Relaxed crystal structures

Mg2SnGeN4 (I-42m), relaxed in r2SCAN:
{"group": "I-42m", "cell": {"a": 4.599, "c": 9.615}, "sites": [["Mg", "4d", 0, 0.5, 0.25], ["Sn", "2a", 0, 0, 0], ["Ge", "2b", 0, 0, 0.5], ["N", "8i", 0.2309, 0.2309, 0.3822]]}

Ca2GeSiN4 (I-42m), relaxed in r2SCAN:
{"group": "I-42m", "cell": {"a": 4.435, "c": 10.651}, "sites": [["Ca", "4d", 0, 0.5, 0.25], ["Ge", "2a", 0, 0, 0], ["Si", "2b", 0, 0, 0.5], ["N", "8i", 0.237, 0.237, 0.4065]]}

Ca2SnGeN4 (I-42m), relaxed in r2SCAN:
{"group": "I-42m", "cell": {"a": 4.719, "c": 10.84}, "sites": [["Ca", "4d", 0, 0.5, 0.25], ["Sn", "2a", 0, 0, 0], ["Ge", "2b", 0, 0, 0.5], ["N", "8i", 0.2303, 0.2303, 0.397]]}

Ca2PbSiN4 (I-42m), relaxed in r2SCAN:
{"group": "I-42m", "cell": {"a": 4.747, "c": 10.7}, "sites": [["Ca", "4d", 0, 0.5, 0.25], ["Pb", "2a", 0, 0, 0], ["Si", "2b", 0, 0, 0.5], ["N", "8i", 0.2058, 0.2058, 0.3964]]}

Mg2GeSiN4 (I-42m), relaxed in r2SCAN:
{"group": "I-42m", "cell": {"a": 4.317, "c": 9.474}, "sites": [["Mg", "4d", 0, 0.5, 0.25], ["Ge", "2a", 0, 0, 0], ["Si", "2b", 0, 0, 0.5], ["N", "8i", 0.2377, 0.2377, 0.393]]}

Ca2GeSiN4 (Pc), relaxed in r2SCAN:
{"group": "Pc", "cell": {"a": 7.662, "b": 5.373, "c": 4.994, "beta": 90.09}, "sites": [["Ca", "2a", 0, 0.2178, 0], ["Ca", "2a", 0.283, 0.2785, 0.5002], ["Ge", "2a", 0.5382, 0.1778, 0.0374], ["Si", "2a", 0.7566, 0.3314, 0.5364], ["N", "2a", 0.3102, 0.2526, 0.9958], ["N", "2a", 0.5902, 0.142, 0.4062], ["N", "2a", 0.7096, 0.3785, 0.8825], ["N", "2a", 0.9678, 0.2482, 0.4966]]}
